Relaxed structures: Hf2PdZnGe2

In Hf2PdZnGe2, one Zn atom in 4 was replaced by Al or Au. All runs used one cell of 24 atoms, in which the atoms and the lattice relaxed.

Hf2PdZnGe2 (Pmc21), relaxed in r2SCAN (our DFT code):
{"group": "Pmc2_1", "cell": {"a": 3.917, "b": 7.76, "c": 6.607}, "sites": [["Ge", "2a", 0, 0.3754, 0.2316], ["Ge", "2b", 0.5, 0.1253, 0.7016], ["Hf", "2a", 0, 0.0711, 0.9944], ["Hf", "2b", 0.5, 0.4227, 0.9417], ["Pd", "2a", 0, 0.3155, 0.6137], ["Zn", "2b", 0.5, 0.1843, 0.3112]]}

Hf2PdZnGe2 (Pmc21), relaxed in PBEsol (our DFT code):
{"group": "Pmc2_1", "cell": {"a": 3.908, "b": 7.696, "c": 6.555}, "sites": [["Ge", "2a", 0, 0.375, 0.2313], ["Ge", "2b", 0.5, 0.1262, 0.7021], ["Hf", "2a", 0, 0.0699, 0.9937], ["Hf", "2b", 0.5, 0.4241, 0.9419], ["Pd", "2a", 0, 0.3147, 0.6143], ["Zn", "2b", 0.5, 0.1847, 0.311]]}

Hf2PdZnGe2 (Pmc21), relaxed in SOGGA (VASP):
{"group": "Pmc2_1", "cell": {"a": 3.9, "b": 7.662, "c": 6.531}, "sites": [["Ge", "2a", 0, 0.3745, 0.2312], ["Ge", "2b", 0.5, 0.1264, 0.7021], ["Hf", "2a", 0, 0.0692, 0.9932], ["Hf", "2b", 0.5, 0.4249, 0.942], ["Pd", "2a", 0, 0.3147, 0.6148], ["Zn", "2b", 0.5, 0.1849, 0.3111]]}

Hf2PdZnGe2 (Pmc21), relaxed in HSE06 (our DFT code):
{"group": "Pmc2_1", "cell": {"a": 3.93, "b": 7.763, "c": 6.631}, "sites": [["Ge", "2a", 0, 0.3769, 0.2306], ["Ge", "2b", 0.5, 0.1263, 0.7025], ["Hf", "2a", 0, 0.0705, 0.9948], ["Hf", "2b", 0.5, 0.4238, 0.942], ["Pd", "2a", 0, 0.3147, 0.6121], ["Zn", "2b", 0.5, 0.185, 0.3123]]}

Al substituting for Zn in Hf2PdZnGe2 (Pmc21), 1 in 4, relaxed in r2SCAN (our DFT code):
24
Lattice="3.8652 0.0172 6.6059 -3.8652 0.0172 6.6059 0 -7.8958 -0.0203" pbc="T T T"
Pd -0.008 -2.436 0.678
Ge -0.016 -4.827 1.51
Hf 0.003 -0.618 3.291
Pd 0.027 -5.437 3.99
Ge -1.933 -6.946 4.605
Ge 1.933 -6.985 4.668
Ge -0.007 -3.035 4.808
Zn -1.933 -1.469 5.393
Zn 1.933 -1.505 5.409
Hf -1.933 -4.605 6.202
Hf 1.933 -4.595 6.17
Hf -3.829 -7.242 6.592
Hf -0.036 -7.242 6.592
Pd 0.008 -2.419 7.284
Ge 1.933 -0.904 7.945
Ge -1.933 -0.924 7.951
Ge 0.016 -4.81 8.116
Al -1.933 -6.382 8.715
Zn 1.933 -6.394 8.678
Hf -1.933 -3.264 9.479
Hf 1.933 -3.258 9.487
Hf -0.003 -0.601 9.896
Pd -0.027 -5.42 10.596
Ge 0.007 -3.018 11.414

Al substituting for Zn in Hf2PdZnGe2 (Pmc21), 1 in 4, relaxed in PBEsol (our DFT code):
24
Lattice="3.8505 0.0152 6.5643 -3.8505 0.0152 6.5643 0 -7.8317 -0.018" pbc="T T T"
Pd -0.009 -2.409 0.677
Ge -0.018 -4.787 1.5
Hf 0.003 -0.611 3.269
Pd 0.024 -5.4 3.971
Ge -1.925 -6.886 4.581
Ge 1.925 -6.925 4.645
Ge -0.006 -3.012 4.778
Zn -1.925 -1.464 5.357
Zn 1.925 -1.497 5.373
Hf 1.925 -4.551 6.133
Hf -1.925 -4.56 6.165
Hf -3.817 -7.192 6.547
Hf -0.033 -7.192 6.547
Pd 0.009 -2.394 7.241
Ge -1.925 -0.924 7.901
Ge 1.925 -0.902 7.899
Ge 0.018 -4.772 8.064
Zn 1.925 -6.339 8.624
Al -1.925 -6.33 8.659
Hf -1.925 -3.247 9.42
Hf 1.925 -3.242 9.429
Hf -0.003 -0.596 9.833
Pd -0.024 -5.385 10.535
Ge 0.006 -2.997 11.342

Al substituting for Zn in Hf2PdZnGe2 (Pmc21), 1 in 4, relaxed in SOGGA (VASP):
24
Lattice="3.8485 0.0147 6.5424 -3.8485 0.0147 6.5424 0 -7.7838 -0.0175" pbc="T T T"
Pd -0.011 -2.403 0.686
Ge -0.017 -4.771 1.497
Hf 0.003 -0.597 3.249
Pd 0.022 -5.361 3.967
Ge 1.924 -6.873 4.626
Ge -1.924 -6.832 4.563
Ge -0.005 -2.98 4.764
Zn -1.924 -1.45 5.333
Zn 1.924 -1.482 5.352
Hf -1.924 -4.522 6.15
Hf 1.924 -4.512 6.116
Hf -3.815 -7.16 6.517
Hf -0.034 -7.16 6.517
Pd 0.011 -2.388 7.228
Ge -1.924 -0.932 7.871
Ge 1.924 -0.905 7.871
Ge 0.017 -4.756 8.039
Al -1.924 -6.296 8.623
Zn 1.924 -6.303 8.59
Hf -1.924 -3.238 9.394
Hf 1.924 -3.236 9.405
Hf -0.003 -0.582 9.791
Pd -0.022 -5.346 10.509
Ge 0.005 -2.965 11.307

Al substituting for Zn in Hf2PdZnGe2 (Pmc21), 1 in 4, relaxed in HSE06 (our DFT code):
24
Lattice="3.8744 0.0257 6.6285 -3.8744 0.0257 6.6285 0 -7.903 -0.0305" pbc="T T T"
Pd -0.012 -2.431 0.666
Ge -0.012 -4.818 1.513
Hf 0.004 -0.612 3.298
Pd 0.021 -5.438 3.994
Ge -1.937 -6.946 4.618
Ge 1.937 -6.968 4.672
Ge -0.005 -3.045 4.817
Zn -1.937 -1.473 5.411
Zn 1.937 -1.495 5.428
Hf -1.937 -4.599 6.227
Hf 1.937 -4.587 6.194
Hf -3.834 -7.239 6.607
Hf -0.04 -7.239 6.607
Pd 0.012 -2.406 7.294
Ge -1.937 -0.926 7.978
Ge 1.937 -0.898 7.975
Ge 0.012 -4.792 8.141
Al -1.937 -6.387 8.722
Zn 1.937 -6.383 8.707
Hf -1.937 -3.259 9.51
Hf 1.937 -3.254 9.517
Hf -0.004 -0.587 9.927
Pd -0.021 -5.413 10.623
Ge 0.005 -3.019 11.445

Au substituting for Zn in Hf2PdZnGe2 (Pmc21), 1 in 4, relaxed in r2SCAN (our DFT code):
24
Lattice="3.9566 -0.0528 6.6043 -3.9566 -0.0528 6.6043 0 -7.7456 0.0628" pbc="T T T"
Pd -0.007 -2.465 0.803
Ge -0.053 -4.847 1.518
Hf 0.004 -0.559 3.277
Pd -0.024 -5.352 4.071
Ge -1.978 -6.815 4.73
Ge 1.978 -6.782 4.745
Ge 0.003 -2.926 4.859
Zn -1.978 -1.45 5.348
Zn 1.978 -1.45 5.337
Hf -1.978 -4.47 6.204
Hf 1.978 -4.472 6.239
Hf 0.007 -7.288 6.628
Pd 0.007 -2.518 7.407
Ge -1.978 -1.123 7.94
Ge 1.978 -1.041 7.942
Ge 0.053 -4.9 8.122
Au -1.978 -6.364 8.707
Zn 1.978 -6.376 8.769
Hf -1.978 -3.402 9.573
Hf 1.978 -3.34 9.561
Hf -0.004 -0.612 9.881
Pd 0.024 -5.405 10.675
Ge -0.003 -2.979 11.463
Hf -0.007 -7.341 13.233

Au substituting for Zn in Hf2PdZnGe2 (Pmc21), 1 in 4, relaxed in PBEsol (our DFT code):
24
Lattice="3.9428 -0.0452 6.5509 -3.9428 -0.0452 6.5509 0 -7.6919 0.0537" pbc="T T T"
Pd -0.007 -2.435 0.79
Ge -0.052 -4.807 1.502
Hf 0 -0.545 3.243
Pd -0.018 -5.318 4.038
Ge -1.971 -6.761 4.684
Ge 1.971 -6.733 4.703
Ge 0.003 -2.902 4.811
Zn -1.971 -1.441 5.307
Zn 1.971 -1.442 5.293
Hf -1.971 -4.43 6.152
Hf 1.971 -4.431 6.184
Hf 0.005 -7.229 6.569
Pd 0.007 -2.481 7.341
Ge -1.971 -1.107 7.882
Ge 1.971 -1.031 7.88
Ge 0.052 -4.852 8.053
Au -1.971 -6.306 8.633
Zn 1.971 -6.321 8.683
Hf -1.971 -3.378 9.488
Hf 1.971 -3.315 9.477
Hf 0 -0.59 9.794
Pd 0.018 -5.363 10.589
Ge -0.003 -2.948 11.362
Hf -0.005 -7.275 13.12

Au substituting for Zn in Hf2PdZnGe2 (Pmc21), 1 in 4, relaxed in SOGGA (VASP):
24
Lattice="3.9313 -0.0417 6.5252 -3.9313 -0.0417 6.5252 0 -7.6618 0.0497" pbc="T T T"
Pd -0.007 -2.422 0.784
Ge -0.05 -4.787 1.495
Hf 0 -0.539 3.228
Pd -0.016 -5.296 4.022
Ge -1.966 -6.733 4.66
Ge 1.966 -6.708 4.681
Ge 0.002 -2.889 4.788
Zn -1.966 -1.437 5.289
Zn 1.966 -1.439 5.279
Hf -1.966 -4.41 6.127
Hf 1.966 -4.41 6.158
Hf 0.002 -7.197 6.539
Pd 0.007 -2.464 7.309
Ge 1.966 -1.021 7.849
Ge -1.966 -1.096 7.852
Ge 0.05 -4.829 8.02
Au -1.966 -6.276 8.599
Zn 1.966 -6.288 8.643
Hf -1.966 -3.363 9.447
Hf 1.966 -3.301 9.437
Hf 0 -0.58 9.753
Pd 0.016 -5.338 10.547
Ge -0.002 -2.931 11.314
Hf -0.002 -7.239 13.064

Au substituting for Zn in Hf2PdZnGe2 (Pmc21), 1 in 4, relaxed in HSE06 (our DFT code):
24
Lattice="3.9652 -0.0561 6.6261 -3.9652 -0.0561 6.6261 0 -7.7474 0.0668" pbc="T T T"
Pd -0.002 -2.464 0.802
Ge -0.046 -4.846 1.517
Hf 0.006 -0.558 3.291
Pd -0.025 -5.363 4.074
Ge -1.983 -6.815 4.752
Ge 1.983 -6.773 4.768
Ge 0.003 -2.94 4.871
Zn -1.983 -1.458 5.376
Zn 1.983 -1.451 5.357
Hf -1.983 -4.467 6.219
Hf 1.983 -4.462 6.265
Hf 0.003 -7.297 6.656
Pd 0.002 -2.52 7.428
Ge -1.983 -1.123 7.974
Ge 1.983 -1.055 7.971
Ge 0.046 -4.902 8.143
Au -1.983 -6.361 8.748
Zn 1.983 -6.374 8.812
Hf -1.983 -3.414 9.612
Hf 1.983 -3.355 9.593
Hf -0.006 -0.614 9.917
Pd 0.025 -5.419 10.7
Ge -0.003 -2.996 11.497
Hf -0.003 -7.353 13.282
